Relaxed surfaces of ZnBe3Se4 (P-43m)

Miller indices refer to the conventional cell with roughly a = 5.3 Å. A slab's termination, or an adsorbate's site, needn't be the most stable one. Unless it was free, the lattice is the bulk crystal's, which may come from another functional.

A (110) slab (9 Be, 12 Se and 3 Zn atoms), relaxed in r2SCAN+rVV10 with the first 8 atoms held:
24
Lattice="5.2767 0 0 0 7.4624 0 0 0 23.3563" pbc="T T F"
Se 1.382 3.731 10.701
Be 2.638 1.866 10.79
Be 2.638 5.597 10.79
Se 1.382 0 10.878
Be 0 0 12.655
Se 3.895 1.777 12.655
Zn 0 3.731 12.655
Se 3.895 5.685 12.655
Se 1.477 0 6.822
Se 1.237 3.731 7.003
Be 2.309 1.896 7.495
Be 2.309 5.566 7.495
Zn 0.08 0 8.803
Se 3.926 1.947 8.946
Be 0.012 3.731 8.874
Se 3.926 5.516 8.946
Se 1.405 0 14.436
Be 2.658 1.867 14.571
Se 1.385 3.731 14.626
Be 2.658 5.596 14.571
Be 4.913 3.731 15.919
Zn 4.931 0 16.006
Se 3.799 1.988 16.482
Se 3.799 5.475 16.482

A (100) slab (9 Be, 12 Se and 3 Zn atoms), relaxed in r2SCAN+rVV10:
24
Lattice="5.2767 0 0 0 5.2767 0 0 0 29.7701" pbc="T T F"
Be 2.638 0 8.102
Se 3.95 1.519 8.158
Se 1.327 3.757 8.158
Zn 0 0 9.543
Be 2.638 2.638 9.633
Se 1.37 1.367 10.992
Se 3.907 3.91 10.992
Be 2.638 0 12.249
Be 0 2.638 12.247
Se 3.893 1.385 13.504
Se 1.383 3.892 13.504
Zn 0 0 14.885
Be 2.638 2.638 14.885
Se 1.385 1.383 16.266
Se 3.892 3.893 16.266
Be 2.638 0 17.523
Be 0 2.638 17.521
Se 3.91 1.37 18.778
Se 1.367 3.907 18.778
Be 2.638 2.638 20.137
Zn 0 0 20.227
Se 1.519 1.327 21.612
Se 3.757 3.95 21.612
Be 0 2.638 21.668

A (331) slab (27 Be, 36 Se and 9 Zn atoms), relaxed in r2SCAN+rVV10 with the first 24 atoms held:
72
Lattice="7.4624 0 0 3.7312 16.2638 0 0 0 23.9988" pbc="T T F"
Se 7.462 15.489 10.602
Se 1.954 7.215 10.659
Se 5.508 7.215 10.659
Se 3.731 15.448 10.774
Be 1.866 0.428 10.976
Be 5.597 0.428 10.976
Be 3.731 8.56 10.976
Zn 7.462 8.56 10.976
Se 3.731 4.361 11.812
Se 5.508 12.351 11.87
Se 9.416 12.351 11.87
Se 7.462 4.321 11.984
Be 1.866 5.564 12.187
Be 5.597 5.564 12.187
Be 3.731 13.696 12.187
Zn 7.462 13.696 12.187
Se 3.731 9.497 13.023
Se 1.777 1.223 13.08
Se 5.685 1.223 13.08
Se 7.462 9.456 13.195
Zn 3.731 2.568 13.397
Be 7.462 2.568 13.397
Be 5.597 10.7 13.397
Be 9.328 10.7 13.397
Se 7.462 0.196 6.902
Se 5.719 8.003 6.924
Se 9.206 8.003 6.924
Se 7.462 16.185 7.009
Zn 3.731 8.953 7.642
Be 1.895 0.81 7.727
Be 5.567 0.81 7.727
Be 7.462 8.914 7.73
Se 7.462 5.193 8.042
Se 3.731 5.076 8.168
Se 5.689 13.163 8.159
Se 9.236 13.163 8.159
Zn 3.731 14.49 8.346
Be 1.87 6.295 8.368
Be 5.592 6.295 8.368
Be 7.462 14.418 8.41
Se 7.462 10.367 9.395
Se 1.957 2.088 9.523
Se 5.506 2.088 9.523
Be 3.731 3.458 9.592
Zn 7.462 3.48 9.584
Se 3.731 10.335 9.589
Be 5.594 11.597 9.608
Be 9.331 11.597 9.608
Se 1.795 6.442 14.317
Se 5.667 6.442 14.317
Se 3.731 14.717 14.283
Se 7.462 14.614 14.475
Be 7.462 7.747 14.66
Zn 3.731 7.819 14.722
Be 5.604 15.897 14.657
Be 9.32 15.897 14.657
Be 1.868 4.612 15.345
Be 5.595 4.612 15.345
Be 7.462 12.688 15.34
Zn 3.731 12.741 15.44
Se 7.462 3.553 15.567
Se 5.699 11.496 15.637
Se 9.226 11.496 15.637
Se 3.731 3.6 15.858
Be 3.731 1.506 16.511
Zn 7.462 1.429 16.606
Be 5.632 9.541 16.602
Be 9.292 9.541 16.602
Se 2.007 0.297 16.822
Se 5.455 0.297 16.822
Se 7.462 8.42 16.836
Se 3.731 8.624 17.058

A (310) slab (21 Be, 28 Se and 7 Zn atoms), relaxed in r2SCAN+rVV10 with the first 26 atoms held:
56
Lattice="5.2767 0 0 0 16.6863 0 0 0 28.1234" pbc="T T F"
Se 3.895 8.422 11.181
Se 1.382 14.223 11.897
Zn 0 1.669 11.976
Be 0 10.012 11.976
Se 1.382 5.801 12.055
Se 3.895 3.416 12.85
Be 2.638 7.509 12.81
Se 3.895 11.601 12.771
Be 2.638 15.852 12.81
Be 0 5.006 13.645
Se 1.382 9.217 13.565
Zn 0 13.349 13.645
Se 1.382 0.795 13.724
Se 3.895 6.595 14.439
Be 2.638 2.503 14.479
Be 2.638 10.846 14.479
Se 3.895 15.097 14.518
Se 1.382 4.211 15.234
Be 0 0 15.313
Zn 0 8.343 15.313
Se 1.382 12.475 15.392
Se 3.895 1.59 16.108
Be 2.638 5.84 16.147
Be 2.638 14.183 16.147
Se 3.895 10.091 16.187
Se 1.382 15.892 16.903
Se 3.571 1.924 7.7
Zn 5.095 0.308 7.836
Se 1.408 15.677 8.644
Be 4.776 3.17 9.048
Se 3.713 4.974 9.323
Be 2.502 0.799 9.435
Se 3.736 13.533 9.401
Zn 5.265 11.935 9.505
Se 1.289 2.574 10.162
Be 5.231 14.993 10.303
Se 1.54 10.622 10.366
Zn 4.955 6.478 10.603
Be 2.624 4.203 11.12
Be 2.621 12.487 11.12
Se 3.849 16.64 11.066
Be 5.27 11.705 17.012
Zn 0.086 3.231 17.065
Se 1.389 7.44 17.116
Be 2.335 0.985 17.446
Se 3.859 5.036 17.828
Se 4.071 13.474 17.794
Be 2.675 9.252 17.868
Be 2.624 12.15 18.27
Be 5.136 6.684 18.722
Se 1.211 10.767 18.711
Se 1.406 2.304 18.876
Be 2.192 4.271 19.054
Be 2.42 7.013 19.281
Se 3.948 8.39 19.51
Se 1.148 5.704 20.29
